Relaxed structures from a DFT study of interstitial H in amorphous In-Ga-Zn oxide (In:Ga:Zn = 3:1:2)

They can include metastable forms and reference structures, such as a clean host or a free molecule. Learned potentials proposed many of the starting structures, and made any amorphous part.

A periodic cell (Ga12HIn36O96Zn24, charge +1), relaxed in r2SCAN:
169
Lattice="12.8635 0 0 0 12.8635 0 0 0 12.8635" pbc="T T T"
In 9.883 7.781 0.048
Zn 3.119 5.764 0.223
O 10.102 9.791 0.241
Ga 11.993 9.95 0.154
In 3.675 12.251 0.195
O 6.461 1.406 0.297
Zn 4.161 8.796 0.272
O 6.103 8.808 0.279
In 12.776 4.603 0.446
O 12.025 7.99 0.353
O 10.919 3.337 0.511
O 1.4 3.242 0.714
O 4.391 4.126 0.751
O 1.28 6.357 0.799
O 2.997 10.299 0.832
O 3.498 1.287 0.99
Zn 8.325 1.344 1.168
In 6.336 6.785 1.183
O 4.215 7.069 1.247
In 6.9 10.633 1.177
O 7.906 3.471 1.279
In 9.609 4.767 1.401
O 8.501 11.992 1.378
O 8.488 6.827 1.485
O 0.122 0.629 1.613
O 5.266 11.871 1.589
Zn 11.604 2.032 1.741
O 12.861 10.47 1.733
Zn 1.825 1.813 1.928
O 11.559 5.482 2.042
In 5.435 1.019 2.109
In 12.639 7.325 2.238
Ga 1.756 10.187 2.179
O 9.946 1.123 2.53
Ga 4.445 4.264 2.561
O 7.444 9.315 2.731
O 10.585 8.197 2.817
O 6.042 5.341 2.889
Ga 8.771 7.987 2.95
O 1.716 8.51 2.965
Ga 9.258 12.278 2.983
In 3.325 7.189 3.121
O 7.23 1.367 3.302
O 4.918 2.673 3.31
In 7.37 3.476 3.335
O 3.024 5.148 3.261
In 12.63 12.2 3.289
O 1.781 11.566 3.44
O 12.103 2.927 3.453
O 9.462 4.029 3.479
H 5.769 8.474 3.525
O 10.752 11.481 3.69
O 2.089 2.054 3.777
O 5.105 7.931 3.997
Zn 10.96 9.558 4.097
In 11.427 4.949 4.208
O 0.166 6.605 4.156
O 8.051 11.854 4.322
In 10.364 2.087 4.412
O 7.968 7.325 4.431
Zn 1.7 5.333 4.637
Zn 7.488 10.024 4.572
Zn 3.734 1.925 4.705
Ga 0.602 2.326 4.761
O 12.434 0.7 4.94
In 6.457 6.055 4.982
O 4.024 12.778 5.048
Zn 7.452 0.636 5.139
Ga 2.615 11.588 5.074
O 6.763 4 5.234
In 1.141 8.3 5.226
O 12.543 9.726 5.186
O 2.797 6.946 5.316
O 9.35 9.64 5.268
O 0.438 4.193 5.396
O 10.407 6.218 5.595
O 2.808 9.783 5.572
O 9.352 0.882 5.76
Zn 9.6 11.649 5.756
O 10.729 3.468 5.966
In 4.491 8.614 6.017
O 6.249 9.667 5.98
In 9.002 7.834 6.239
O 4.303 2.438 6.513
O 1.242 2.009 6.617
O 5.247 6.681 6.613
O 7.906 6.038 6.741
O 1.77 11.946 6.701
Zn 11.751 6.741 6.808
O 6.583 0.844 6.941
In 6.311 3.067 6.987
Zn 11.853 9.844 6.991
In 0.03 0.185 7.121
In 4.498 0.2 7.05
In 9.499 4.777 7.145
O 0.628 7.354 7.12
Zn 3.258 6.339 7.213
O 11.172 11.671 7.152
In 12.48 3.565 7.265
Zn 9.853 1.699 7.53
O 10.656 8.359 7.517
O 8.408 11.434 7.45
O 8.43 3.056 7.775
In 2.7 2.82 7.942
O 3.389 8.355 7.913
In 6.773 10.134 7.909
In 2.412 10.327 7.912
O 4.496 11.11 7.861
O 11.735 1.718 8
O 11.418 5.22 8.037
O 7.832 8.363 8.229
In 6.627 6.45 8.301
O 3.214 4.841 8.38
Ga 7.501 0.169 8.529
O 0.384 9.783 8.506
Ga 9.923 11.668 8.55
O 6.179 4.28 8.689
O 3.56 1.002 8.75
O 0.911 3.583 8.924
Ga 0.284 7.954 8.853
O 9.292 0.47 9.027
O 6.588 11.626 9.331
O 9.11 6.013 9.351
In 9.712 8.326 9.435
O 0.311 12.645 9.357
Zn 7.595 3.11 9.564
O 6.769 1.331 9.837
O 1.623 7.131 9.824
Ga 4.779 11.185 9.842
Zn 1.619 5.094 9.941
O 5.321 6.564 9.883
O 10.344 10.479 9.875
O 2.849 10.943 9.944
In 12.77 1.977 9.973
Zn 4.577 4.727 9.981
O 11.681 7.528 9.977
In 3.789 7.941 9.962
Zn 2.148 0.018 10.139
O 11.008 3.335 10.105
O 5.35 9.43 10.146
Zn 12.39 10.927 10.097
Zn 4.831 1.391 10.169
In 11.13 5.409 10.174
O 1.975 1.862 10.767
O 4.862 3.048 11.104
In 8.133 5.814 11.173
O 8.488 8.061 11.222
O 4.776 12.491 11.246
O 8.172 3.619 11.296
O 2.983 4.986 11.329
Zn 6.908 9.264 11.308
O 0.027 5.377 11.359
O 0.249 9.582 11.479
Zn 6.898 0.173 11.593
In 10.061 2.409 11.629
Zn 2.042 10.258 11.647
O 12.049 1.447 11.829
In 0.728 7.418 11.803
O 2.863 8.393 11.771
O 7.456 11.089 11.965
O 8.949 0.769 12.153
In 3.002 2.954 12.231
O 9.985 5.79 12.247
O 11.665 11.668 12.221
O 1.704 12.222 12.165
In 9.518 11.604 12.253
O 6.516 5.604 12.386
Ga 0.068 0.092 12.649
In 6.348 3.482 12.602

A periodic cell (Ga12HIn36O96Zn24, charge +1), relaxed in HSE06:
169
Lattice="12.8635 0 0 0 12.8635 0 0 0 12.8635" pbc="T T T"
In 9.871 7.794 0.084
Zn 3.104 5.757 0.231
Ga 11.99 9.954 0.16
In 3.668 12.258 0.189
O 6.467 1.437 0.295
Zn 4.15 8.796 0.279
O 6.098 8.82 0.297
O 10.103 9.795 0.254
In 12.773 4.605 0.426
O 12.018 7.996 0.357
O 10.925 3.338 0.513
O 1.407 3.267 0.701
O 4.404 4.129 0.75
O 1.258 6.363 0.769
O 3.005 10.313 0.844
O 3.495 1.29 0.97
Zn 8.319 1.375 1.195
In 6.326 6.783 1.17
In 6.876 10.641 1.199
O 7.902 3.504 1.284
O 4.216 7.068 1.254
In 9.619 4.769 1.405
O 8.482 11.987 1.416
O 8.456 6.849 1.498
O 0.122 0.633 1.607
O 5.266 11.906 1.575
Zn 11.602 2.033 1.747
O 0.011 10.473 1.726
Zn 1.827 1.835 1.916
O 11.569 5.467 2.039
In 5.431 1.049 2.081
In 12.638 7.307 2.221
Ga 1.759 10.18 2.185
O 9.946 1.121 2.544
Ga 4.454 4.272 2.558
O 10.556 8.189 2.803
O 7.416 9.332 2.753
O 6.04 5.348 2.9
Ga 8.742 8 2.961
O 1.73 8.5 2.958
Ga 9.269 12.279 3
In 3.338 7.195 3.131
O 3.033 5.164 3.244
O 7.221 1.395 3.292
O 4.902 2.671 3.296
In 7.38 3.494 3.333
In 12.639 12.208 3.277
O 12.099 2.925 3.458
O 9.467 4.027 3.472
H 5.758 8.486 3.532
O 1.767 11.545 3.459
O 10.77 11.477 3.671
O 2.083 2.065 3.771
O 5.093 7.953 4.005
O 0.168 6.596 4.13
Zn 10.956 9.55 4.083
In 11.439 4.94 4.198
O 8.064 11.861 4.335
In 10.374 2.085 4.409
O 7.954 7.331 4.448
Zn 1.697 5.328 4.613
Zn 7.478 10.036 4.596
Zn 3.73 1.91 4.698
Ga 0.601 2.32 4.76
O 12.444 0.695 4.928
In 6.463 6.055 4.989
Zn 7.466 0.649 5.132
Ga 2.599 11.573 5.091
O 3.994 12.773 5.081
O 6.777 4.007 5.233
In 1.142 8.275 5.226
O 12.529 9.663 5.19
O 2.793 6.935 5.316
O 9.343 9.626 5.261
O 0.441 4.185 5.394
O 10.41 6.196 5.575
O 2.805 9.769 5.58
O 9.363 0.889 5.748
Zn 9.604 11.641 5.759
O 10.741 3.454 5.952
In 4.489 8.621 6.024
O 6.228 9.686 6.006
In 9.014 7.822 6.234
O 4.312 2.444 6.504
O 1.24 2.003 6.613
O 5.26 6.693 6.602
O 1.725 11.912 6.698
O 7.924 6.038 6.759
Zn 11.733 6.724 6.821
O 6.584 0.855 6.944
In 6.31 3.073 6.98
Zn 11.855 9.828 6.994
In 0.024 0.184 7.12
In 4.509 0.211 7.059
In 9.5 4.752 7.088
O 0.62 7.33 7.111
O 11.176 11.663 7.142
Zn 3.276 6.341 7.217
In 12.485 3.552 7.258
O 8.409 11.425 7.446
Zn 9.855 1.69 7.53
O 10.644 8.335 7.509
O 8.435 3.059 7.763
In 2.699 2.819 7.92
O 3.397 8.366 7.92
In 6.8 10.124 7.916
In 2.415 10.333 7.918
O 4.47 11.138 7.872
O 11.743 1.717 7.998
O 11.392 5.183 8.019
O 7.831 8.351 8.235
In 6.625 6.451 8.294
O 3.213 4.822 8.363
Ga 7.499 0.166 8.529
O 0.403 9.76 8.492
Ga 9.924 11.652 8.537
O 3.569 1.03 8.74
O 6.19 4.284 8.671
Ga 0.308 7.936 8.838
O 0.912 3.571 8.913
O 9.289 0.45 9.011
O 6.583 11.618 9.31
O 9.139 6.033 9.4
In 9.723 8.304 9.437
O 0.308 12.643 9.353
Zn 7.596 3.114 9.559
O 6.779 1.323 9.842
O 5.297 6.568 9.842
O 1.631 7.126 9.831
O 10.38 10.434 9.808
Ga 4.775 11.184 9.837
Zn 1.622 5.086 9.942
O 11.7 7.507 9.946
O 2.845 10.94 9.946
In 12.776 1.972 9.97
Zn 4.57 4.729 9.969
In 3.797 7.961 9.965
Zn 2.14 0.014 10.143
O 11.022 3.332 10.126
In 11.134 5.398 10.145
Zn 12.389 10.898 10.065
Zn 4.837 1.393 10.172
O 5.354 9.439 10.164
O 1.972 1.856 10.778
O 4.869 3.056 11.105
In 8.168 5.819 11.205
O 8.509 8.071 11.236
O 4.766 12.49 11.242
O 8.181 3.627 11.292
O 2.976 4.97 11.334
Zn 6.921 9.279 11.332
O 0.006 5.383 11.35
O 0.237 9.583 11.485
Zn 6.905 0.185 11.607
In 10.076 2.413 11.64
Zn 2.034 10.255 11.647
O 12.054 1.438 11.815
In 0.704 7.42 11.787
O 2.864 8.398 11.763
O 7.468 11.11 11.996
O 8.97 0.79 12.197
In 3.004 2.956 12.221
O 1.699 12.216 12.172
O 9.981 5.804 12.304
O 11.641 11.675 12.256
O 6.529 5.617 12.376
In 9.51 11.631 12.355
Ga 0.062 0.087 12.645
In 6.354 3.502 12.592

A periodic cell (Ga12HIn36O96Zn24, charge -1), relaxed in r2SCAN:
169
Lattice="12.8635 0 0 0 12.8635 0 0 0 12.8635" pbc="T T T"
In 9.895 7.779 0.064
Zn 3.121 5.788 0.247
O 10.122 9.804 0.22
Ga 12.009 9.937 0.176
In 3.68 12.245 0.21
O 6.436 1.403 0.304
Zn 4.153 8.791 0.312
O 6.098 8.821 0.342
In 12.755 4.588 0.418
O 12.02 7.969 0.366
O 10.903 3.317 0.501
O 1.349 3.196 0.701
O 4.335 4.109 0.755
O 1.252 6.31 0.771
O 2.981 10.302 0.834
O 3.487 1.271 1.012
Zn 8.319 1.315 1.131
In 6.933 10.646 1.182
O 7.93 3.415 1.276
In 6.314 6.839 1.313
O 4.183 7.075 1.284
O 8.502 12.051 1.336
In 9.596 4.757 1.399
O 8.508 6.804 1.488
O 0.096 0.616 1.605
O 5.28 11.869 1.589
Zn 11.586 2.019 1.744
O 0.008 10.483 1.738
Zn 1.808 1.788 1.932
O 11.562 5.454 2.041
In 5.428 1.011 2.142
Ga 1.767 10.164 2.222
In 12.676 7.301 2.251
O 9.925 1.122 2.522
Ga 4.408 4.292 2.564
O 7.739 9.418 2.649
O 6.069 5.256 2.828
O 10.655 8.168 2.795
Ga 8.844 7.959 2.942
O 1.663 8.447 2.905
Ga 9.226 12.266 2.966
In 3.401 7.277 3.239
O 7.203 1.377 3.344
O 4.902 2.696 3.3
In 7.338 3.483 3.336
O 3.017 5.204 3.276
In 12.634 12.174 3.303
O 1.797 11.62 3.392
O 12.073 2.891 3.469
O 9.447 4.029 3.483
O 10.732 11.494 3.667
O 2.074 2.096 3.771
O 5.223 7.693 4.038
Zn 10.928 9.561 4.063
In 11.435 4.953 4.204
O 0.141 6.599 4.194
O 8.016 11.837 4.303
In 10.29 2.105 4.383
O 8.044 7.285 4.404
Zn 7.458 9.964 4.488
Zn 3.726 1.951 4.69
Zn 1.685 5.351 4.653
Ga 0.586 2.313 4.77
In 6.399 6.128 4.931
O 3.19 9.756 4.902
Ga 2.804 11.542 4.948
O 4.148 12.836 4.949
O 12.486 0.656 4.962
O 12.487 9.727 5.147
Zn 7.402 0.592 5.159
O 6.772 4.061 5.244
In 1.131 8.318 5.29
O 9.349 9.655 5.26
O 0.413 4.179 5.394
O 2.717 6.925 5.409
O 10.386 6.2 5.584
O 9.331 0.869 5.742
Zn 9.583 11.633 5.74
In 4.563 8.574 5.899
O 10.698 3.438 5.961
O 6.344 9.607 5.981
In 8.969 7.867 6.236
O 4.261 2.469 6.509
O 1.251 2.019 6.625
H 1.538 9.527 6.64
O 2.034 12.029 6.632
O 7.896 6.09 6.747
O 5.247 6.649 6.686
Zn 11.676 6.731 6.838
O 6.526 0.846 6.948
In 4.383 0.194 7.018
In 6.274 3.079 6.965
Zn 11.88 9.837 6.995
In 0.121 0.162 7.097
In 9.436 4.763 7.061
O 0.526 7.301 7.207
O 11.19 11.676 7.161
In 12.441 3.576 7.264
Zn 3.296 6.382 7.264
O 8.404 11.46 7.44
Zn 9.86 1.703 7.498
O 10.601 8.385 7.538
O 8.402 3.049 7.754
O 3.506 8.368 7.926
In 6.755 10.168 7.892
O 4.532 11.118 7.875
O 11.749 1.699 7.97
In 2.685 2.855 7.958
O 11.307 5.188 8.046
In 2.396 10.316 7.965
In 6.63 6.454 8.327
O 7.792 8.399 8.284
O 3.199 4.864 8.431
Ga 7.479 0.192 8.519
Ga 9.919 11.697 8.537
O 6.151 4.271 8.685
O 0.221 9.816 8.661
O 3.553 1.032 8.76
O 0.877 3.612 8.913
Ga 0.202 7.974 8.902
O 9.278 0.502 9.001
O 0.354 12.664 9.315
O 9.006 6.034 9.398
O 6.614 11.633 9.357
In 9.646 8.335 9.455
Zn 7.581 3.137 9.555
O 6.763 1.347 9.841
O 1.587 7.166 9.839
Ga 4.793 11.2 9.847
In 12.752 1.979 9.945
Zn 1.596 5.126 9.938
O 2.848 10.957 9.945
Zn 4.567 4.739 10.002
O 5.37 6.559 9.964
O 11.589 7.524 10.018
In 3.816 7.939 9.973
O 10.231 10.562 9.952
Zn 2.162 0.046 10.148
O 10.979 3.324 10.099
Zn 4.835 1.417 10.165
In 11.05 5.406 10.181
O 5.324 9.456 10.225
Zn 12.358 10.95 10.159
O 1.957 1.898 10.756
O 4.85 3.063 11.124
In 8.06 5.847 11.231
O 4.761 12.511 11.245
O 8.134 3.633 11.302
O 2.955 5.006 11.344
O 12.848 5.37 11.331
O 8.468 8.079 11.276
Zn 6.884 9.258 11.348
O 0.278 9.555 11.534
Zn 6.89 0.174 11.59
In 10.031 2.403 11.618
Zn 2.058 10.249 11.658
O 12.03 1.425 11.796
In 0.729 7.404 11.82
O 2.883 8.381 11.781
O 7.442 11.086 11.966
O 8.939 0.739 12.091
In 9.526 11.562 12.123
O 1.714 12.24 12.148
In 2.977 2.973 12.238
O 9.959 5.78 12.246
O 11.702 11.648 12.16
O 6.505 5.618 12.511
Ga 0.07 0.096 12.641
In 6.327 3.494 12.643

A periodic cell (Ga12HIn36O96Zn24, charge -1), relaxed in HSE06:
169
Lattice="12.8635 0 0 0 12.8635 0 0 0 12.8635" pbc="T T T"
In 9.891 7.787 0.088
O 10.13 9.803 0.225
Ga 12.011 9.936 0.184
In 3.678 12.247 0.204
O 6.453 1.429 0.293
Zn 3.113 5.785 0.253
Zn 4.148 8.793 0.326
In 12.757 4.594 0.407
O 12.015 7.969 0.376
O 6.1 8.829 0.354
O 10.911 3.32 0.501
O 1.359 3.221 0.69
O 4.348 4.108 0.748
O 1.24 6.316 0.755
O 2.992 10.316 0.853
O 3.489 1.269 0.995
Zn 8.323 1.328 1.146
In 6.927 10.655 1.19
O 7.931 3.446 1.274
In 6.31 6.828 1.283
O 4.191 7.073 1.292
O 8.507 12.044 1.347
In 9.609 4.759 1.402
O 8.487 6.82 1.494
O 0.102 0.621 1.595
O 5.295 11.903 1.566
Zn 11.589 2.021 1.747
O 0.021 10.487 1.732
Zn 1.816 1.812 1.922
O 11.571 5.443 2.039
In 5.432 1.042 2.104
In 12.675 7.291 2.245
Ga 1.769 10.157 2.232
O 9.929 1.118 2.528
Ga 4.417 4.295 2.555
O 7.722 9.435 2.662
O 6.069 5.264 2.823
O 10.632 8.161 2.79
Ga 8.82 7.973 2.947
O 1.673 8.435 2.895
Ga 9.25 12.257 2.967
In 3.399 7.272 3.245
O 7.194 1.408 3.327
O 4.883 2.689 3.283
In 7.344 3.507 3.328
O 3.027 5.208 3.263
In 12.643 12.191 3.287
O 1.778 11.597 3.417
O 12.067 2.891 3.474
O 9.449 4.027 3.477
O 10.758 11.486 3.649
O 2.064 2.109 3.767
O 5.199 7.69 4.062
Zn 10.931 9.553 4.061
In 11.45 4.948 4.2
O 0.144 6.581 4.171
O 8.038 11.849 4.302
In 10.288 2.116 4.372
O 8.032 7.29 4.413
Zn 7.454 9.981 4.507
Zn 1.684 5.335 4.636
Zn 3.719 1.937 4.684
Ga 0.582 2.306 4.772
In 6.391 6.143 4.927
O 3.182 9.753 4.928
O 12.496 0.65 4.953
Ga 2.765 11.528 4.986
O 4.096 12.83 5
Zn 7.424 0.61 5.14
O 6.768 4.082 5.232
O 12.473 9.65 5.171
In 1.123 8.277 5.316
O 9.341 9.643 5.257
O 0.409 4.168 5.397
O 2.707 6.9 5.412
O 10.394 6.183 5.571
O 9.342 0.878 5.723
Zn 9.586 11.629 5.743
In 4.56 8.585 5.907
O 10.704 3.426 5.952
O 6.32 9.634 5.995
In 8.982 7.853 6.226
O 4.272 2.481 6.5
O 1.248 2.015 6.624
O 1.954 11.988 6.642
O 5.264 6.664 6.681
H 1.546 9.477 6.668
O 7.918 6.095 6.768
O 6.532 0.864 6.939
Zn 11.646 6.719 6.874
In 4.414 0.209 7.032
In 6.273 3.1 6.95
In 9.435 4.745 7.016
Zn 11.88 9.826 7.01
In 0.106 0.164 7.1
O 0.509 7.275 7.219
O 11.186 11.67 7.161
In 12.442 3.567 7.263
Zn 3.317 6.384 7.269
O 8.402 11.456 7.435
Zn 9.86 1.702 7.487
O 10.578 8.371 7.541
O 8.399 3.056 7.735
In 2.683 2.854 7.934
O 3.519 8.37 7.938
In 6.776 10.162 7.894
O 4.5 11.142 7.879
O 11.752 1.702 7.97
O 11.281 5.152 8.038
In 2.391 10.316 7.966
In 6.628 6.461 8.32
O 7.785 8.395 8.299
O 3.198 4.846 8.417
Ga 7.474 0.195 8.508
Ga 9.912 11.69 8.532
O 3.56 1.057 8.745
O 6.162 4.279 8.666
O 0.223 9.803 8.666
O 0.88 3.6 8.905
Ga 0.214 7.967 8.905
O 9.269 0.495 8.977
O 6.599 11.635 9.327
O 0.342 12.673 9.32
O 9.033 6.051 9.44
Zn 7.579 3.138 9.545
In 9.644 8.317 9.461
O 6.766 1.342 9.839
Ga 4.784 11.2 9.838
In 12.761 1.976 9.946
Zn 1.598 5.122 9.936
O 5.347 6.564 9.929
O 1.587 7.166 9.855
O 10.237 10.552 9.93
O 2.841 10.949 9.941
Zn 4.561 4.742 9.99
O 11.591 7.509 9.996
In 3.827 7.961 9.978
Zn 2.151 0.038 10.148
O 10.999 3.326 10.124
Zn 4.834 1.418 10.17
In 11.054 5.401 10.167
O 5.329 9.468 10.235
Zn 12.339 10.937 10.155
O 1.96 1.888 10.77
O 4.857 3.071 11.122
O 4.75 12.508 11.238
O 8.146 3.635 11.292
O 2.949 4.994 11.347
O 12.832 5.378 11.332
In 8.097 5.845 11.254
O 8.483 8.083 11.291
Zn 6.893 9.268 11.364
O 0.272 9.546 11.545
Zn 6.904 0.183 11.59
In 10.049 2.406 11.628
Zn 2.053 10.242 11.657
O 12.039 1.417 11.788
In 0.714 7.404 11.817
O 2.894 8.388 11.777
O 7.457 11.101 11.978
O 8.966 0.749 12.112
In 2.98 2.98 12.226
In 9.529 11.573 12.177
O 11.695 11.646 12.173
O 1.714 12.229 12.155
O 9.962 5.79 12.287
O 6.515 5.622 12.486
Ga 0.071 0.089 12.634
In 6.339 3.506 12.625

A periodic cell (Ga12HIn36O96Zn24, charge -1), relaxed in r2SCAN:
169
Lattice="12.8635 0 0 0 12.8635 0 0 0 12.8635" pbc="T T T"
O 11.859 7.819 0.127
Ga 11.925 9.819 0.12
Zn 3.095 5.808 0.239
O 10.023 9.715 0.164
In 3.669 12.249 0.198
O 6.417 1.408 0.291
Zn 4.146 8.792 0.295
O 6.101 8.821 0.303
O 10.923 3.316 0.524
In 12.769 4.642 0.455
O 1.367 3.246 0.721
O 4.369 4.09 0.742
O 1.25 6.417 0.762
O 3.011 10.314 0.845
O 3.466 1.277 1.006
Zn 8.286 1.321 1.239
In 6.332 6.809 1.219
O 4.218 7.061 1.243
In 6.892 10.652 1.179
O 7.93 3.426 1.277
In 9.602 4.761 1.376
O 8.494 6.807 1.442
O 8.42 12.109 1.381
O 0.154 9.635 1.621
O 5.252 11.881 1.609
O 0.126 0.595 1.69
Zn 11.604 2.019 1.772
Zn 1.787 1.798 1.935
O 11.532 5.532 1.98
In 5.413 1.028 2.114
In 12.617 7.468 2.126
Ga 1.806 10.1 2.226
Ga 4.431 4.242 2.55
O 10.023 1.063 2.634
O 7.731 9.448 2.64
O 10.936 11.152 2.631
O 6.046 5.29 2.82
Ga 8.849 7.994 2.882
O 10.655 8.127 2.854
Ga 9.409 12.134 2.908
O 3.02 5.144 3.229
In 3.527 7.16 3.228
O 2.039 8.559 3.174
O 7.216 1.413 3.287
O 4.881 2.657 3.321
In 7.369 3.525 3.343
O 12.092 3.003 3.448
O 1.615 11.524 3.446
O 9.464 4.048 3.481
In 12.467 12.259 3.49
O 2.063 2.123 3.776
O 0.198 6.644 4.027
Zn 10.973 9.668 3.974
In 11.457 5.036 4.127
O 5.239 7.796 4.102
O 8.063 7.28 4.344
O 8.184 11.852 4.274
In 10.35 2.139 4.447
Zn 7.503 10.001 4.492
Zn 1.686 5.373 4.59
Zn 3.692 1.938 4.711
Ga 0.594 2.434 4.772
H 10.988 11.837 4.848
In 6.419 6.172 4.931
O 12.423 0.854 5.017
O 3.942 12.784 5.027
Zn 7.503 0.622 5.079
O 12.547 9.712 5.139
Ga 2.541 11.575 5.06
O 6.706 4.091 5.214
In 1.167 8.287 5.192
O 9.393 9.654 5.203
O 0.41 4.269 5.411
O 2.768 6.871 5.403
O 10.452 6.197 5.583
O 2.817 9.809 5.654
O 9.301 0.97 5.81
Zn 9.635 11.686 5.799
In 4.538 8.602 5.943
O 6.246 9.783 5.921
O 10.718 3.452 6.04
In 9.06 7.835 6.138
O 4.299 2.446 6.507
O 1.255 2.078 6.636
O 7.929 6.087 6.693
O 5.27 6.703 6.698
O 1.736 11.965 6.7
Zn 11.756 6.737 6.819
O 6.569 0.834 6.907
In 6.313 3.09 6.944
Zn 11.848 9.878 6.925
In 4.477 0.217 7.026
In 9.485 4.8 7.141
O 0.62 7.363 7.1
In 0.043 0.231 7.176
Zn 3.302 6.35 7.239
In 12.48 3.588 7.292
O 11.259 11.687 7.338
O 8.466 11.458 7.441
Zn 9.862 1.747 7.549
O 10.659 8.38 7.476
O 8.401 3.08 7.772
In 6.804 10.169 7.843
O 3.433 8.376 7.932
In 2.437 10.32 7.894
O 4.497 11.154 7.875
In 2.711 2.848 7.963
O 11.744 1.744 8.058
O 11.402 5.23 8.064
O 7.838 8.401 8.189
In 6.672 6.47 8.291
O 3.217 4.855 8.423
Ga 7.489 0.185 8.504
O 0.402 9.777 8.469
Ga 9.93 11.707 8.622
O 3.545 1.018 8.744
O 6.161 4.288 8.667
Ga 0.276 7.955 8.825
O 9.265 0.509 9.043
O 0.911 3.584 8.958
O 9.036 5.983 9.295
O 6.616 11.61 9.31
In 9.696 8.353 9.383
O 0.325 12.657 9.402
Zn 7.548 3.098 9.544
O 6.736 1.317 9.823
O 1.61 7.134 9.807
Ga 4.783 11.193 9.835
O 5.38 6.572 9.917
O 11.647 7.517 9.918
O 10.348 10.477 9.908
In 12.77 1.984 10.027
Zn 4.588 4.747 9.989
Zn 1.616 5.103 9.957
In 3.816 7.944 9.968
Zn 12.418 10.888 10.008
O 2.841 10.951 9.951
O 10.999 3.327 10.142
Zn 2.148 0.009 10.172
Zn 4.806 1.395 10.176
In 11.087 5.406 10.191
O 5.33 9.452 10.195
O 1.975 1.853 10.808
O 4.848 3.061 11.095
In 8.03 5.779 11.105
O 8.416 8.026 11.13
O 4.769 12.497 11.242
O 8.116 3.588 11.279
O 0.012 5.353 11.339
Zn 6.901 9.289 11.317
O 2.977 5.01 11.353
O 0.217 9.582 11.422
Zn 6.915 0.187 11.594
In 10.032 2.411 11.653
Zn 2.014 10.247 11.661
O 12.01 1.377 11.846
In 0.698 7.416 11.755
O 2.859 8.396 11.766
O 7.453 11.103 11.974
O 8.929 0.773 12.161
O 9.892 5.704 12.153
O 1.682 12.204 12.202
In 2.991 2.975 12.252
O 6.503 5.593 12.428
In 9.522 11.618 12.364
O 11.657 11.616 12.441
In 6.331 3.476 12.62
Ga 0.047 0.064 12.72
In 9.781 7.716 12.786
